Relaxed structures from a DFT study of a free-standing (100) film of 6 cation layers cut from polar orthorhombic (Pca21) Hf0.5Zr0.5O2; polar axis c, Hf and Zr in alternate planes, with 2 H2O taken up on each face per 26 Å² cell

They can include metastable forms, forms that only their symmetry keeps from distorting, and reference structures, such as a clean host or a free molecule. Many lattices were held, and may come from another functional. Learned potentials proposed many of the starting structures, and made any amorphous part.

A film (8 H, 6 Hf, 28 O and 6 Zr atoms), relaxed in r2SCAN+rVV10:
48
Lattice="5.0387 0 0 0 5.0614 0 0 0 32.4" pbc="T T F"
H 0.853 3.452 6.988
O 0.37 3.549 7.81
H 2.313 1.708 8.027
H 3.673 4.273 8.224
H 0.347 0.551 8.284
O 2.685 2.341 8.648
O 3.024 4.869 8.645
O 0.487 0.666 9.235
Zr 1.379 3.701 9.621
Hf 3.676 1.176 10.111
O 4.686 3.058 10.502
O 2.285 4.973 11.138
O 2.36 2.431 11.276
O 4.697 0.507 11.8
Zr 3.72 3.706 12.321
Hf 1.383 1.165 12.674
O 0.396 3.003 13.162
O 2.751 4.97 13.737
O 2.74 2.421 13.903
O 0.377 0.475 14.413
Zr 1.363 3.69 14.953
Hf 3.71 1.154 15.291
O 4.692 2.983 15.796
O 2.348 4.958 16.349
O 2.347 2.408 16.535
O 4.721 0.456 17.037
Zr 3.721 3.681 17.583
Hf 1.381 1.142 17.914
O 0.394 2.967 18.428
O 2.736 4.95 18.958
O 2.742 2.397 19.169
O 0.365 0.445 19.676
Zr 1.361 3.67 20.208
Hf 3.727 1.156 20.545
O 4.69 2.97 21.064
O 2.375 4.965 21.541
O 2.322 2.398 21.808
O 4.716 0.458 22.387
Zr 3.666 3.694 22.85
Hf 1.419 1.12 23.198
O 0.405 3.008 23.771
H 1.152 3.652 23.938
O 2.373 4.666 24.081
O 2.985 2.157 24.354
H 4.295 1.253 24.924
O 0.149 0.835 25.106
H 2.66 2.701 25.08
H 0.005 4.995 25.412

A film (8 H, 6 Hf, 28 O and 6 Zr atoms), relaxed in r2SCAN+rVV10:
48
Lattice="5.0387 0 0 0 5.0614 0 0 0 32.4" pbc="T T F"
H 0.569 3.34 7.015
O 0.134 3.324 7.872
H 3.363 2.68 8.028
H 3.765 4.41 8.228
H 0.734 1.016 8.377
O 2.654 2.356 8.613
O 3 4.869 8.633
O 0.491 0.651 9.238
Zr 1.367 3.703 9.588
Hf 3.644 1.168 10.088
O 4.686 3.049 10.498
O 2.273 4.952 11.126
O 2.33 2.412 11.231
O 4.674 0.494 11.77
Zr 3.704 3.688 12.293
Hf 1.361 1.149 12.648
O 0.382 2.989 13.141
O 2.735 4.955 13.714
O 2.725 2.404 13.868
O 0.359 0.461 14.385
Zr 1.349 3.674 14.925
Hf 3.693 1.139 15.263
O 4.674 2.971 15.768
O 2.331 4.945 16.324
O 2.33 2.394 16.504
O 4.704 0.444 17.009
Zr 3.705 3.667 17.554
Hf 1.364 1.128 17.887
O 0.378 2.955 18.399
O 2.719 4.936 18.932
O 2.725 2.382 19.14
O 0.348 0.433 19.648
Zr 1.344 3.656 20.18
Hf 3.71 1.143 20.518
O 4.671 2.958 21.036
O 2.355 4.952 21.514
O 2.302 2.384 21.779
O 4.695 0.446 22.359
Zr 3.643 3.681 22.822
Hf 1.398 1.108 23.171
O 0.384 2.996 23.743
H 1.13 3.639 23.91
O 2.353 4.654 24.055
O 2.963 2.146 24.328
H 4.275 1.241 24.898
O 0.128 0.823 25.079
H 2.639 2.691 25.052
H 5.022 4.983 25.385

A film (8 H, 6 Hf, 28 O and 6 Zr atoms), relaxed in r2SCAN+rVV10:
48
Lattice="5.0387 0 0 0 5.0614 0 0 0 32.3" pbc="T T F"
H 0.846 2.991 7.021
O 0.368 3.506 7.676
H 2.584 0.487 7.795
H 0.213 0.441 8.149
H 3.489 3.041 8.099
O 2.813 2.449 8.49
O 2.906 4.967 8.489
O 0.415 0.64 9.078
Zr 1.359 3.691 9.481
Hf 3.64 1.186 9.99
O 4.678 3.058 10.403
O 2.276 4.954 11.003
O 2.317 2.417 11.131
O 4.676 0.509 11.67
Zr 3.702 3.698 12.189
Hf 1.359 1.157 12.546
O 0.378 2.998 13.042
O 2.732 4.965 13.607
O 2.723 2.415 13.764
O 0.358 0.47 14.284
Zr 1.347 3.684 14.822
Hf 3.691 1.15 15.158
O 4.671 2.981 15.664
O 2.329 4.956 16.219
O 2.327 2.405 16.399
O 4.702 0.455 16.904
Zr 3.703 3.678 17.449
Hf 1.362 1.139 17.781
O 0.376 2.966 18.293
O 2.717 4.947 18.826
O 2.723 2.394 19.034
O 0.345 0.445 19.542
Zr 1.341 3.667 20.073
Hf 3.707 1.154 20.411
O 4.667 2.969 20.927
O 2.352 4.963 21.407
O 2.298 2.395 21.671
O 4.692 0.456 22.251
Zr 3.64 3.692 22.713
Hf 1.395 1.118 23.063
O 0.381 3.006 23.633
H 1.127 3.65 23.801
O 2.349 4.664 23.946
O 2.96 2.156 24.22
H 4.271 1.253 24.79
H 2.635 2.702 24.944
O 0.125 0.835 24.972
H 5.019 4.995 25.279

A film (8 H, 6 Hf, 28 O and 6 Zr atoms), relaxed in r2SCAN+rVV10:
48
Lattice="5.0387 0 0 0 5.0614 0 0 0 32.8" pbc="T T F"
H 0.822 3.415 6.988
O 0.348 3.558 7.809
H 2.29 1.701 8.031
H 3.65 4.274 8.224
H 0.325 0.543 8.285
O 2.662 2.341 8.645
O 3.003 4.87 8.648
O 0.465 0.667 9.235
Zr 1.358 3.703 9.62
Hf 3.654 1.179 10.112
O 4.665 3.06 10.502
O 2.264 4.975 11.139
O 2.338 2.434 11.273
O 4.676 0.511 11.801
Zr 3.7 3.708 12.319
Hf 1.363 1.167 12.674
O 0.378 3.008 13.161
O 2.733 4.972 13.74
O 2.723 2.423 13.895
O 0.36 0.482 14.414
Zr 1.347 3.692 14.95
Hf 3.689 1.157 15.29
O 4.669 2.992 15.792
O 2.327 4.96 16.358
O 2.323 2.411 16.519
O 4.696 0.469 17.037
Zr 3.703 3.68 17.575
Hf 1.362 1.147 17.914
O 0.387 2.982 18.417
O 2.722 4.951 18.981
O 2.739 2.402 19.137
O 0.352 0.461 19.666
Zr 1.354 3.672 20.192
Hf 3.693 1.142 20.546
O 4.658 2.981 21.039
O 2.348 4.947 21.602
O 2.261 2.394 21.732
O 4.702 0.478 22.326
Zr 3.67 3.664 22.758
Hf 1.382 1.129 23.235
O 0.48 3.097 23.641
O 3.004 2.254 24.21
O 2.605 4.803 24.226
H 3.656 1.664 24.642
H 0.308 2.902 24.578
H 2.209 4.124 24.783
O 0.315 0.998 25.016
H 0.694 0.623 25.812

A film (8 H, 6 Hf, 28 O and 6 Zr atoms), relaxed in r2SCAN+rVV10:
48
Lattice="5.0387 0 0 0 5.0614 0 0 0 32.8" pbc="T T F"
H 0.847 3.438 7.01
O 0.37 3.575 7.831
H 2.31 1.713 8.052
H 3.672 4.286 8.246
H 0.346 0.554 8.308
O 2.682 2.353 8.667
O 3.024 4.881 8.671
O 0.486 0.68 9.258
Zr 1.378 3.714 9.643
Hf 3.675 1.19 10.133
O 4.684 3.072 10.524
O 2.283 4.986 11.162
O 2.357 2.445 11.294
O 4.694 0.523 11.824
Zr 3.717 3.719 12.341
Hf 1.381 1.179 12.696
O 0.396 3.02 13.183
O 2.75 4.983 13.763
O 2.741 2.434 13.916
O 0.378 0.494 14.437
Zr 1.363 3.702 14.971
Hf 3.706 1.167 15.312
O 4.684 3.003 15.813
O 2.343 4.969 16.382
O 2.338 2.422 16.536
O 4.712 0.481 17.058
Zr 3.718 3.689 17.595
Hf 1.38 1.155 17.935
O 0.404 2.992 18.436
O 2.741 4.958 19.009
O 2.758 2.411 19.149
O 0.375 0.474 19.683
Zr 1.368 3.678 20.208
Hf 3.709 1.148 20.566
O 4.671 2.996 21.059
O 2.354 4.947 21.641
O 2.293 2.392 21.733
O 4.726 0.507 22.328
Zr 3.676 3.676 22.777
Hf 1.396 1.157 23.255
O 0.531 3.114 23.612
O 3.016 2.285 24.229
O 2.616 4.845 24.249
H 0.844 3.534 24.425
H 3.79 1.809 24.603
H 3.303 0.092 24.865
O 0.143 0.738 24.931
H 0.575 0.738 25.79

A film (8 H, 6 Hf, 28 O and 6 Zr atoms), relaxed in r2SCAN+rVV10:
48
Lattice="5.0387 0 0 0 5.0614 0 0 0 32.7" pbc="T T F"
H 0.553 3.329 6.991
O 0.118 3.313 7.848
H 3.347 2.668 7.997
H 3.751 4.396 8.204
H 0.721 1.006 8.352
O 2.638 2.343 8.582
O 2.986 4.857 8.608
O 0.477 0.641 9.213
Zr 1.354 3.692 9.561
Hf 3.629 1.159 10.06
O 4.67 3.04 10.47
O 2.258 4.942 11.101
O 2.313 2.404 11.198
O 4.658 0.488 11.744
Zr 3.691 3.679 12.262
Hf 1.347 1.14 12.619
O 0.371 2.985 13.11
O 2.722 4.946 13.69
O 2.716 2.396 13.828
O 0.349 0.46 14.358
Zr 1.339 3.666 14.891
Hf 3.677 1.133 15.232
O 4.653 2.973 15.732
O 2.312 4.937 16.305
O 2.308 2.388 16.453
O 4.681 0.451 16.979
Zr 3.69 3.658 17.513
Hf 1.351 1.124 17.855
O 0.376 2.964 18.354
O 2.711 4.927 18.929
O 2.728 2.38 19.066
O 0.344 0.446 19.603
Zr 1.336 3.649 20.126
Hf 3.677 1.12 20.484
O 4.635 2.971 20.976
O 2.317 4.92 21.559
O 2.257 2.364 21.65
O 4.688 0.482 22.248
Zr 3.636 3.649 22.693
Hf 1.358 1.131 23.175
O 0.493 3.09 23.529
O 2.974 2.264 24.15
O 2.582 4.823 24.167
H 0.798 3.505 24.347
H 3.748 1.79 24.527
H 3.273 0.071 24.778
O 0.106 0.714 24.852
H 0.539 0.709 25.709
